Relaxed structures: amorphous SiO2/HfO2 with an oxide layer of 75% C and 25% Sc

Each slab has the added oxide between SiO2 below and HfO2 above. Learned potentials melted, quenched and relaxed it. DFT then relaxed only its middle, for up to 12 steps.

A slab (C6Hf24O111Sc2Si24), relaxed in r2SCAN:
167
Lattice="10.5 0 0 0 10.5 0 0 0 30" pbc="T T F"
O 6.418 1.572 5.364
O 6.151 4.342 5.39
O 4.098 6.416 5.365
O 1.29 6.825 5.409
O 8.534 3.008 5.537
O 9.166 7.465 5.509
O 7.341 9.453 5.671
O 0.769 2.7 5.936
Si 6.956 3.012 5.933
O 6.619 6.899 5.941
O 4.811 10.078 5.929
O 10.021 4.987 5.999
Si 5.498 5.743 5.997
Si 6.309 0.128 6.123
Si 10.364 6.546 6.139
Si 2.75 7.057 6.104
Si 7.791 7.989 6.224
Si 9.867 3.431 6.344
O 2.774 8.665 6.335
O 2.642 0.963 6.394
Si 3.431 10.082 6.758
Si 2.055 2.389 6.892
O 3.116 3.634 6.912
O 5.06 5.32 7.504
O 2.64 6.227 7.498
O 6.863 2.955 7.566
O 6.517 0.387 7.708
O 10.346 6.828 7.75
O 8.091 8.083 7.831
O 9.66 3.035 7.919
Si 3.524 4.917 7.857
O 3.594 10.123 8.364
O 1.585 2.335 8.45
Si 6.589 1.735 8.594
Si 9.029 7.041 8.67
O 8.13 5.674 8.844
Si 0.072 2.305 9.045
O 5.186 1.95 9.337
O 3.475 4.607 9.429
O 10.393 0.727 9.515
O 7.782 1.698 9.652
Si 3.433 9.762 9.939
O 6.092 4.471 10.15
O 9.311 7.657 10.126
Si 7.305 5.543 10.283
O 4.245 8.408 10.31
O 1.867 9.648 10.304
O 10.323 3.144 10.402
O 6.543 6.996 10.461
Si 4.543 4.58 10.649
O 7.757 9.818 10.731
Si 0.644 0.05 10.824
O 3.868 0.476 10.937
Si 4.816 1.761 10.899
Si 7.675 0.894 11.036
Si 5.158 7.406 11.213
Si 8.863 8.723 11.251
O 4.255 3.177 11.442
O 4.39 5.978 11.48
O 8.195 5.181 11.601
O 10.204 9.519 11.623
O 6.204 1.301 11.679
Si 10.167 2.405 11.845
O 0.899 1.31 11.868
O 8.837 1.43 11.986
O 8.208 8.104 12.579
O 5.547 8.175 12.586
O 9.884 3.555 12.918
Si 8.425 4.358 13.034
O 7.2 3.348 13.219
Si 6.892 8.648 13.376
O 6.95 10.176 13.785
Sc 6.525 1.646 13.895
O 4.485 1.858 13.939
O 1.948 5.537 13.888
O 8.598 5.239 14.378
O 7.017 7.647 14.706
O 1.363 9.144 14.664
C 3.707 1.723 14.921
C 2.24 5.489 15.003
O 2.702 2.523 15.146
C 1.203 9.942 15.51
O 3.872 0.813 15.826
O 6.801 2.303 15.815
C 6.534 7.6 15.901
O 2.54 5.464 16.12
Hf 8.822 5.315 16.331
O 5.488 8.179 16.279
O 1.022 0.252 16.367
C 6.328 3.224 16.524
O 10.053 6.893 16.556
O 5.072 3.295 16.812
O 7.188 6.873 16.756
O 10.079 3.911 16.894
O 7.071 4.129 17.068
Hf 2.563 1.924 17.175
Sc 5.791 7.574 18.325
Hf 0.013 7.179 18.374
O 3.401 0.682 18.477
O 3.223 3.276 18.486
O 8.835 5.62 18.547
O 1.615 8.306 18.504
O 1.098 2.017 18.568
O 6.814 9.512 18.573
O 5.024 5.892 18.737
Hf 10.279 3.491 18.798
O 8.795 2.163 18.919
Hf 5.074 3.989 18.862
O 0.932 5.489 18.901
O 5.97 2.053 19.029
Hf 5.228 0.212 19.241
O 4.476 8.759 19.262
O 9.727 9.198 19.274
Hf 2.685 8.918 20.01
C 10.286 10.076 20.057
Hf 2.682 2.227 20.239
O 6.696 4.15 20.23
O 7.069 7.372 20.175
O 0.993 10.298 20.24
Hf 7.548 2.292 20.339
Hf 8.054 5.597 20.326
Hf 7.765 9.233 20.252
O 1.314 3.638 20.674
O 2.662 7.105 20.723
O 9.386 0.202 20.777
O 3.837 0.329 20.826
O 6.688 0.317 20.785
O 4.114 3.513 20.787
O 9.205 3.866 20.815
Hf 1.317 5.642 20.825
O 9.927 6.833 20.759
O 2.817 1.97 22.467
O 8.067 1.97 22.47
O 2.817 5.472 22.467
O 8.067 5.471 22.469
O 2.817 8.97 22.467
O 8.067 8.968 22.469
O 0.094 1.967 22.669
O 5.346 1.969 22.665
O 0.095 5.467 22.668
O 5.346 5.468 22.664
O 0.095 8.968 22.666
O 5.345 8.97 22.663
Hf 4.233 7.219 22.949
Hf 4.234 0.22 22.951
Hf 9.484 0.215 22.954
Hf 4.234 3.72 22.95
Hf 9.482 3.716 22.955
Hf 9.482 7.217 22.954
Hf 1.57 1.967 24.054
Hf 6.819 1.968 24.055
Hf 1.57 5.466 24.054
Hf 6.82 5.468 24.055
Hf 1.571 8.966 24.053
Hf 6.818 8.968 24.053
O 2.867 0.219 24.424
O 8.116 0.217 24.427
O 2.865 3.719 24.422
O 8.115 3.72 24.428
O 2.867 7.219 24.425
O 8.116 7.219 24.429
O 0.425 0.216 24.48
O 5.674 0.22 24.476
O 0.425 3.717 24.482
O 5.674 3.72 24.478
O 0.426 7.217 24.479
O 5.675 7.219 24.476

A slab (C6Hf24O111Sc2Si24), relaxed in r2SCAN:
167
Lattice="10.5 0 0 0 10.5 0 0 0 30" pbc="T T F"
O 5.259 4.156 5.334
O 2.559 4.74 5.265
O 4.433 6.752 5.278
O 10.474 4.151 5.601
Si 4.066 5.213 5.712
O 2.59 8.597 5.711
O 5.955 1.586 5.819
O 5.133 9.379 5.774
O 7.864 3.404 6.012
O 10.284 9.016 5.989
Si 4.122 8.143 6.117
Si 6.244 3.152 6.199
Si 1.242 4.993 6.216
O 0.971 6.608 6.247
O 7.634 10.082 6.275
Si 6.064 0.06 6.433
Si 1.165 8.214 6.419
Si 9.262 3.897 6.676
Si 8.955 9.348 6.915
O 3.843 5.244 7.311
O 9.126 5.378 7.318
O 8.441 7.936 7.489
O 5.896 3.523 7.744
O 4.256 7.725 7.716
O 1.379 4.453 7.768
O 5.434 0.229 7.932
O 9.848 2.943 7.891
O 1.408 8.662 7.952
O 6.817 6.023 8.092
O 9.446 10.3 8.129
Si 8.358 6.497 8.168
Si 3.867 6.323 8.505
Si 6.134 4.733 8.806
Si 0.545 3.571 8.865
O 7.438 1.162 9.21
O 2.477 6.654 9.282
Si 5.871 0.792 9.379
Si 1.835 8.156 9.397
Si 8.806 0.35 9.491
O 4.857 5.491 9.516
O 1.602 2.614 9.677
O 8.928 6.587 9.677
O 7.186 4.099 9.843
O 5.077 2.077 10.004
O 10.301 4.417 10.044
O 2.939 9.024 10.192
O 9.827 1.323 10.266
O 0.469 8.319 10.267
O 5.671 10.114 10.471
O 8.455 9.665 10.553
Si 9.556 5.621 10.819
Si 1.919 2.176 11.234
Si 7.385 3.946 11.442
O 2.223 0.594 11.497
Si 4.853 2.536 11.571
O 3.285 2.933 11.729
Si 2.741 9.575 11.707
Si 9.648 1.822 11.817
O 8.321 5.22 11.816
O 0.144 6.345 11.797
Si 0.316 7.954 11.841
O 8.301 2.7 11.876
O 5.867 3.749 11.995
O 0.581 2.516 12.119
Si 5.543 10.209 12.088
Si 8.474 9.703 12.175
O 5.309 1.268 12.481
O 1.647 8.625 12.503
O 4.162 9.441 12.489
O 9.479 8.488 12.639
O 9.266 0.517 12.7
O 6.936 9.617 12.709
O 9.536 4.472 14.625
C 10.06 5.487 14.65
O 0.117 6.519 14.665
O 0.642 1.791 15.06
O 5.172 10.433 15.11
O 8.106 7.771 15.414
O 0.972 10.072 15.426
Sc 9.979 8.622 15.466
C 0.673 0.865 15.831
C 4.447 9.955 15.855
O 8.758 10.233 15.89
O 2.412 4.103 15.974
C 2.848 3.089 16.303
C 7.423 7.886 16.469
O 3.352 2.071 16.592
O 3.695 9.452 16.589
C 7.733 10.326 16.608
O 7.042 9.139 16.917
O 7.232 0.846 17.078
O 0.527 0.888 17.13
O 7.011 6.939 17.142
O 0.197 8.057 17.116
Sc 1.592 9.506 17.463
O 2.138 8.189 18.863
O 2.002 0.237 19.018
O 1.922 2.778 19.019
O 5.384 2.797 18.98
O 8.911 2.779 18.952
O 8.947 5.589 18.999
O 5.321 0.335 19.09
O 8.948 0.302 19.101
O 5.324 5.584 19.087
O 1.894 5.678 19.057
O 8.813 8.046 19.059
O 5.325 8.061 19.067
Hf 0.066 6.877 19.241
Hf 7.149 1.586 19.291
Hf 0.106 1.66 19.323
Hf 3.697 1.68 19.442
Hf 7.089 6.91 19.361
Hf 3.683 6.863 19.49
Hf 1.87 4.248 20.524
Hf 5.428 4.198 20.536
Hf 8.897 4.224 20.494
O 0.223 8.347 20.638
Hf 1.953 9.467 20.628
Hf 5.391 9.473 20.562
Hf 8.891 9.451 20.551
O 7.163 3.073 20.729
O 0.137 3.111 20.763
O 3.657 3.113 20.836
O 7.113 8.348 20.828
O 3.632 8.311 20.931
O 0.225 0.392 20.982
O 3.617 0.388 21.035
O 7.142 0.377 20.967
O 3.623 5.604 21.047
O 7.157 5.607 20.972
O 0.134 5.651 20.966
O 1.898 4.48 22.684
O 5.4 4.48 22.684
O 8.901 4.48 22.683
O 1.9 9.729 22.686
O 5.398 9.73 22.686
O 8.901 9.729 22.686
O 1.9 1.755 22.878
O 5.4 1.755 22.88
O 8.897 1.755 22.878
O 1.899 7.007 22.876
O 5.399 7.006 22.879
O 8.899 7.006 22.878
Hf 0.148 0.64 23.168
Hf 3.649 0.64 23.169
Hf 7.148 0.641 23.169
Hf 0.148 5.89 23.166
Hf 3.648 5.891 23.166
Hf 7.148 5.891 23.167
Hf 1.9 3.226 24.267
Hf 5.4 3.227 24.267
Hf 8.899 3.227 24.267
Hf 1.899 8.476 24.268
Hf 5.4 8.477 24.269
Hf 8.9 8.476 24.269
O 0.148 4.521 24.641
O 3.648 4.521 24.641
O 7.151 4.52 24.64
O 0.15 9.771 24.643
O 3.649 9.77 24.644
O 7.149 9.769 24.643
O 0.148 2.079 24.69
O 3.649 2.079 24.693
O 7.148 2.078 24.696
O 0.149 7.328 24.692
O 3.648 7.328 24.693
O 7.15 7.328 24.695

A slab (C6Hf24O111Sc2Si24), relaxed in r2SCAN:
167
Lattice="10.5 0 0 0 10.5 0 0 0 30" pbc="T T F"
O 8.712 0.802 5.359
O 3.571 0.845 5.526
O 0.924 1.578 5.474
O 3.072 6.178 5.515
O 9.361 3.34 5.601
O 2.744 3.464 5.615
O 8.337 8.736 5.8
O 6.132 10.405 5.757
Si 9.87 1.815 5.939
O 0.664 5.128 5.922
Si 2.43 1.911 6.043
O 8.807 6.131 6.01
O 4.128 8.732 5.985
Si 7.721 10.218 6.102
Si 2.249 4.91 6.163
Si 9.651 4.77 6.345
Si 4.583 10.281 6.284
Si 3.612 7.319 6.571
Si 8.448 7.494 6.841
O 4.711 6.505 7.449
O 9.931 1.533 7.542
O 7.008 7.413 7.535
O 2.352 7.602 7.581
O 2.51 1.845 7.67
O 7.852 10.403 7.715
O 2.392 4.998 7.788
O 4.439 0.126 7.887
O 9.295 4.494 7.917
O 9.434 7.773 8.119
O 7.606 2.42 8.211
O 6.715 4.896 8.299
Si 6.062 6.389 8.309
Si 8.604 1.15 8.396
Si 2.115 6.365 8.62
Si 3.667 1.329 8.688
Si 7.96 3.932 8.67
O 4.771 2.489 9.065
O 0.644 6.297 9.244
Si 9.942 7.313 9.571
O 5.832 6.853 9.836
O 9.021 0.84 9.916
O 3.092 6.594 9.87
O 2.941 0.934 10.116
O 2.994 3.92 10.246
O 8.257 3.834 10.251
O 7.351 9.116 10.261
Si 4.498 3.315 10.43
O 8.816 6.579 10.466
O 0.017 8.506 10.486
C 6.269 9.432 10.546
O 0.341 3.938 10.691
O 5.497 4.486 10.791
O 5.185 9.749 10.838
Si 5.606 6.037 11.213
Si 1.806 4.022 11.341
O 0.662 0.218 11.43
Si 9.595 0.752 11.427
Si 9.399 3.724 11.38
Si 2.86 6.761 11.46
Si 3.05 1.478 11.674
O 4.483 2.268 11.677
O 2.284 8.247 11.735
Si 0.902 9.101 11.715
O 1.958 5.507 12.03
Si 8.432 6.33 12.036
O 9.407 2.245 12.056
O 4.353 6.611 12.058
O 1.994 2.635 12.186
O 6.85 6.15 12.19
O 8.774 10.216 12.366
O 9.137 4.913 12.463
O 3.045 0.27 12.764
O 8.757 7.571 12.97
O 0.354 8.906 13.225
Si 9.238 9.045 13.441
C 3.633 0.222 13.993
O 4.858 10.425 14.061
O 0.02 3.134 14.693
O 2.997 6.396 14.808
O 8.785 9.42 14.897
O 2.895 0.405 15.016
C 9.721 2.435 15.154
O 4.061 3.229 15.253
C 3.209 7.372 15.408
C 4.858 4.034 15.495
O 8.913 1.738 15.634
O 9.054 6.016 15.584
O 5.652 4.873 15.707
C 10.103 5.692 15.921
O 3.392 8.374 16.004
Sc 7.542 10.34 16.123
O 0.678 5.336 16.231
Sc 4.595 10.401 16.296
O 6.079 1.251 16.415
O 6.087 9.027 16.427
O 7.593 10.386 18.114
O 2.219 3.363 18.223
O 7.48 3.45 18.172
O 7.469 6.824 18.191
O 2.209 6.9 18.231
O 2.282 10.397 18.16
O 10.262 3.345 18.262
O 4.997 3.42 18.27
O 4.988 6.833 18.267
O 10.254 6.946 18.285
O 4.963 10.381 18.314
O 10.302 10.393 18.273
Hf 6.285 1.743 18.461
Hf 6.271 8.521 18.466
Hf 1.071 5.128 18.615
Hf 6.305 5.135 18.619
Hf 1.06 1.639 18.652
Hf 1.053 8.643 18.65
Hf 8.874 3.384 19.732
Hf 8.864 6.897 19.74
Hf 8.893 10.387 19.75
Hf 3.636 3.375 19.754
Hf 3.632 6.887 19.758
Hf 3.623 10.388 19.805
O 7.769 1.63 19.92
O 7.762 8.65 19.924
O 2.511 5.131 20.018
O 7.751 5.133 20.041
O 2.48 1.623 20.064
O 2.48 8.65 20.056
O 5.021 1.643 20.179
O 10.29 1.632 20.232
O 5.032 5.13 20.223
O 10.291 5.137 20.191
O 5.016 8.62 20.183
O 10.29 8.662 20.236
O 3.876 3.38 21.889
O 9.131 3.398 21.889
O 3.882 6.869 21.895
O 9.134 6.897 21.887
O 3.875 10.392 21.898
O 9.128 10.386 21.897
O 1.153 3.391 22.09
O 6.405 3.389 22.076
O 1.161 6.892 22.087
O 6.407 6.885 22.078
O 1.154 10.388 22.103
O 6.4 10.39 22.092
Hf 0.041 1.641 22.381
Hf 5.284 1.64 22.379
Hf 0.041 5.144 22.374
Hf 5.285 5.135 22.373
Hf 0.041 8.638 22.386
Hf 5.293 8.634 22.376
Hf 2.625 3.387 23.478
Hf 7.869 3.393 23.469
Hf 2.624 6.883 23.48
Hf 7.875 6.888 23.469
Hf 2.626 10.387 23.486
Hf 7.872 10.39 23.477
O 9.161 1.647 23.843
O 3.914 5.126 23.849
O 9.162 5.147 23.84
O 3.917 8.63 23.843
O 1.474 1.641 23.911
O 3.915 1.64 23.855
O 6.722 1.646 23.902
O 1.471 5.141 23.907
O 6.72 5.14 23.898
O 1.476 8.633 23.916
O 6.725 8.636 23.901
O 9.164 8.639 23.852

A slab (C6Hf24O111Sc2Si24), relaxed in r2SCAN:
167
Lattice="10.5 0 0 0 10.5 0 0 0 30" pbc="T T F"
O 7.79 6.24 5.293
O 4.939 6.402 5.345
O 10.41 6.859 5.284
O 6.233 4.165 5.518
O 9.533 4.225 5.624
O 2.525 7.428 5.668
O 0.733 9.463 5.655
O 2.498 0.951 5.833
Si 6.339 5.727 5.848
O 10.414 1.648 5.94
O 7.831 2.153 5.915
Si 9.263 5.832 5.876
Si 0.988 7.881 6.004
O 5.089 1.95 6.077
Si 1.001 0.464 6.281
Si 9.294 2.764 6.349
Si 6.422 2.822 6.386
Si 3.802 6.824 6.46
Si 3.625 1.691 6.745
O 2.949 3.075 7.232
O 4.55 7.909 7.425
O 3.467 5.588 7.494
O 6.349 5.993 7.455
O 9.305 6.053 7.5
O 0.857 7.606 7.606
O 1.061 4.887 7.843
O 0.977 0.293 7.887
O 7.126 8.416 7.93
O 3.947 0.714 7.978
O 9.174 3.035 7.973
O 6.599 3.22 7.973
Si 2.572 4.368 8.106
Si 0.24 6.236 8.236
Si 5.906 7.375 8.16
O 9.079 9.995 8.619
O 6.504 0.295 8.723
Si 7.565 9.588 8.949
Si 7.905 3.385 8.95
Si 0.05 10.425 9.136
Si 4.971 0.551 9.191
O 2.672 3.951 9.682
O 8.075 4.829 9.745
O 5.666 7.165 9.742
O 0.319 6.405 9.818
O 0.782 9.281 10.015
O 4.465 9.767 10.031
O 10.383 1.219 10.075
O 4.881 1.844 10.152
O 7.78 2.346 10.188
O 7.442 8.996 10.468
Si 6.44 7.822 11.012
Si 2.343 3.74 11.275
Si 8.159 5.29 11.326
Si 0.526 6.211 11.409
Si 1.17 9.133 11.581
Si 4.207 9.551 11.619
Si 0.085 1.453 11.658
O 1.179 2.666 11.706
O 7.302 6.624 11.666
Si 4.769 1.931 11.774
Si 7.725 2.499 11.809
O 1.798 5.227 11.753
O 2.748 8.931 11.84
O 9.664 5.503 11.878
O 3.722 3.186 11.995
O 5.366 8.477 12.049
O 0.584 7.694 12.084
O 7.633 4.062 12.219
O 0.623 0.019 12.285
O 4.2 0.509 12.332
O 9.134 1.831 12.328
O 6.294 1.961 12.353
O 3.851 7.138 14.316
O 7.075 9.652 14.328
O 3.893 4.816 14.441
C 3.839 5.997 14.431
O 0.894 6.127 14.58
O 4.337 2.345 15.312
C 6.795 9.179 15.352
C 0.275 5.88 15.506
O 1.33 10.23 15.454
C 0.476 9.459 15.575
O 10.117 8.682 15.692
O 1.311 3.365 15.829
O 4.633 0.173 15.87
O 8.442 2.679 15.897
C 4.143 1.268 16.023
Hf 3.118 3.697 16.367
O 10.072 5.633 16.407
O 6.547 8.671 16.384
C 8.263 1.604 16.516
O 2.894 5.636 16.72
O 7.145 1.046 16.757
O 9.383 1.063 17.011
Sc 10.342 3.026 17.016
O 3.272 1.536 17.057
O 4.083 3.977 18.292
O 0.824 1.876 18.422
O 8.913 3.987 18.388
O 1.125 4.419 18.52
O 1.121 6.993 18.522
O 4.608 9.538 18.534
Hf 6.478 0.093 18.554
O 8.197 6.673 18.636
O 8.296 9.509 18.586
Hf 2.868 5.797 18.697
O 4.749 6.695 18.654
O 1.222 9.857 18.702
Hf 3.046 0.387 18.85
Hf 10.013 5.787 18.928
Hf 9.859 0.468 19.038
Sc 6.448 5.807 19.01
O 5.11 1.466 19.176
O 7.857 1.422 19.323
Hf 1.161 3.102 20.086
Hf 4.506 3.125 20.053
Hf 8.362 3.13 20.12
Hf 4.686 8.234 20.117
Hf 8.201 8.229 20.133
Hf 1.208 8.352 20.101
O 2.822 1.907 20.175
O 6.435 4.14 20.299
O 2.908 7.22 20.287
O 9.973 7.184 20.413
O 10.001 1.929 20.505
O 2.903 4.475 20.538
O 6.458 7.113 20.474
O 6.447 9.66 20.471
O 9.981 4.526 20.605
O 3.009 9.712 20.583
O 9.924 9.675 20.611
O 1.197 3.304 22.232
O 4.695 3.303 22.232
O 8.196 3.304 22.233
O 1.194 8.554 22.233
O 4.696 8.554 22.235
O 8.196 8.554 22.235
O 1.197 0.579 22.428
O 4.699 0.578 22.427
O 8.196 0.578 22.432
O 1.2 5.829 22.425
O 4.696 5.829 22.428
O 8.197 5.827 22.431
Hf 2.947 4.715 22.717
Hf 6.445 4.715 22.716
Hf 9.948 4.715 22.716
Hf 2.947 9.966 22.717
Hf 6.446 9.965 22.721
Hf 9.947 9.964 22.719
Hf 4.697 2.05 23.815
Hf 1.198 2.051 23.815
Hf 8.197 2.05 23.817
Hf 1.198 7.299 23.815
Hf 4.696 7.3 23.817
Hf 8.198 7.299 23.817
O 2.948 0.903 24.241
O 6.446 0.902 24.246
O 9.947 0.902 24.242
O 2.946 3.343 24.188
O 6.443 3.342 24.187
O 9.947 3.341 24.186
O 9.95 6.15 24.241
O 2.947 6.152 24.244
O 6.445 6.153 24.241
O 2.943 8.593 24.187
O 6.446 8.592 24.192
O 9.947 8.589 24.19

A slab (C6Hf24O111Sc2Si24), relaxed in r2SCAN:
167
Lattice="10.5 0 0 0 10.5 0 0 0 30" pbc="T T F"
O 7.074 5.351 5.285
O 8.519 3.264 5.355
O 4.987 6.878 5.444
O 9.658 9.838 5.476
O 0.181 1.954 5.624
O 0.359 4.674 5.636
O 10.15 7.222 5.647
O 5.812 2.971 5.723
O 2.232 6.563 5.714
O 7.643 7.976 5.725
O 3.707 4.437 5.759
Si 6.57 6.749 5.935
Si 9.993 3.36 6.047
Si 7.146 3.866 5.953
Si 3.713 6.039 6.107
Si 0.732 6.16 6.216
Si 9.18 8.419 6.152
Si 0.029 0.477 6.276
O 3.584 1.677 6.367
Si 4.358 3.107 6.456
O 1.559 10.446 6.484
Si 2.772 0.63 7.326
O 6.54 6.491 7.523
O 7.267 3.893 7.578
O 9.779 0.637 7.72
O 9.819 3.483 7.658
O 3.912 6.239 7.711
O 0.684 6.24 7.846
O 9.44 8.628 7.771
O 3.672 9.899 7.928
O 4.418 3.445 8.027
Si 8.556 4.02 8.533
Si 5.299 6.483 8.535
O 2.139 1.494 8.554
Si 9.726 9.904 8.796
O 8.817 5.601 8.856
O 5.296 7.995 9.084
Si 10.291 6.209 9.188
Si 4.163 9.129 9.272
Si 4.455 3.953 9.539
O 5.427 5.274 9.613
O 0.613 10.195 9.692
O 8.339 3.107 9.848
O 8.459 10 9.799
Si 1.379 1.149 9.948
O 10.283 7.617 10.031
O 2.989 8.335 10.082
O 3.035 4.431 10.208
O 4.844 10.232 10.229
O 0.374 5.129 10.25
O 0.216 2.168 10.386
O 4.88 2.658 10.421
Si 9.278 2.522 11.037
O 2.54 1.33 11.094
Si 8.302 10.138 11.42
Si 3.919 2.088 11.616
Si 3.007 7.9 11.663
Si 10.404 7.879 11.661
O 8.66 1.206 11.763
Si 2.888 4.769 11.81
Si 0.003 5.005 11.83
Si 5.183 10.049 11.813
O 6.79 9.806 11.921
O 3.383 6.328 11.961
O 9.406 9.101 12.05
O 9.503 3.753 12.091
O 1.452 8.156 12.12
O 9.933 6.449 12.316
O 4.194 8.832 12.338
O 4.734 0.975 12.471
O 3.617 3.453 12.499
O 1.429 4.694 12.511
O 1.728 0.093 14.187
C 0.922 0.833 14.527
O 0.126 1.673 14.734
O 7.809 9.131 14.911
O 6.139 0.128 15.13
O 3.183 7.855 15.102
O 9.801 6.464 15.245
O 6.05 3.521 15.5
O 3.19 4.196 15.468
C 7.225 10.001 15.481
C 3.507 3.109 15.671
C 3.54 8.713 15.777
O 3.806 1.99 15.892
C 10.409 5.705 15.861
C 7.199 3.651 16.001
O 7.872 2.508 16.109
O 0.57 4.924 16.447
O 7.679 4.691 16.54
O 3.922 9.586 16.452
Sc 6.036 1.563 16.568
O 7.698 0.016 16.698
O 0.427 0.022 16.833
Sc 9.543 1.345 16.865
O 9.837 2.971 18.177
O 5.796 3.226 18.278
O 5.687 0.637 18.358
O 2.438 3.28 18.448
O 2.375 8.533 18.432
O 2.42 5.75 18.534
O 5.812 5.759 18.547
O 9.335 8.547 18.459
O 5.856 8.607 18.508
O 2.475 0.52 18.601
O 9.379 5.61 18.595
O 9.22 0.557 18.672
Hf 7.534 4.62 18.694
Hf 0.682 9.766 18.666
Hf 0.712 4.467 18.815
Hf 7.632 9.652 18.825
Hf 4.109 4.497 18.906
Hf 4.068 9.7 18.878
Hf 2.403 1.902 20.017
Hf 5.884 1.893 19.989
Hf 9.474 1.972 20.049
O 7.698 3.042 19.979
Hf 9.396 7.14 19.988
Hf 2.329 7.16 20.004
Hf 5.861 7.171 20.031
O 0.61 8.26 20.22
O 0.671 3.108 20.335
O 4.176 3.052 20.303
O 7.63 8.243 20.291
O 4.088 8.274 20.306
O 0.626 0.545 20.402
O 7.462 0.476 20.444
O 7.568 5.744 20.433
O 4.194 0.506 20.482
O 0.649 5.749 20.454
O 4.121 5.75 20.493
O 2.365 1.661 22.138
O 5.87 1.657 22.138
O 9.368 1.66 22.141
O 2.365 6.912 22.14
O 5.87 6.908 22.135
O 9.371 6.909 22.135
O 2.369 4.382 22.334
O 5.869 4.38 22.328
O 9.369 4.381 22.337
O 2.368 9.633 22.337
O 5.87 9.63 22.331
O 9.368 9.632 22.332
Hf 0.617 0.247 22.623
Hf 4.119 0.245 22.62
Hf 7.619 0.247 22.622
Hf 0.619 5.497 22.623
Hf 4.119 5.496 22.619
Hf 7.619 5.495 22.618
Hf 2.369 2.909 23.724
Hf 5.868 2.91 23.721
Hf 9.368 2.909 23.727
Hf 2.367 8.16 23.725
Hf 5.869 8.158 23.721
Hf 9.368 8.159 23.721
O 0.618 1.615 24.098
O 4.118 1.613 24.092
O 7.619 1.615 24.097
O 4.12 4.055 24.146
O 7.615 4.057 24.148
O 0.616 6.864 24.098
O 4.12 6.862 24.093
O 7.62 6.864 24.091
O 0.616 9.307 24.149
O 4.119 9.304 24.147
O 7.617 9.306 24.148
O 0.619 4.058 24.151
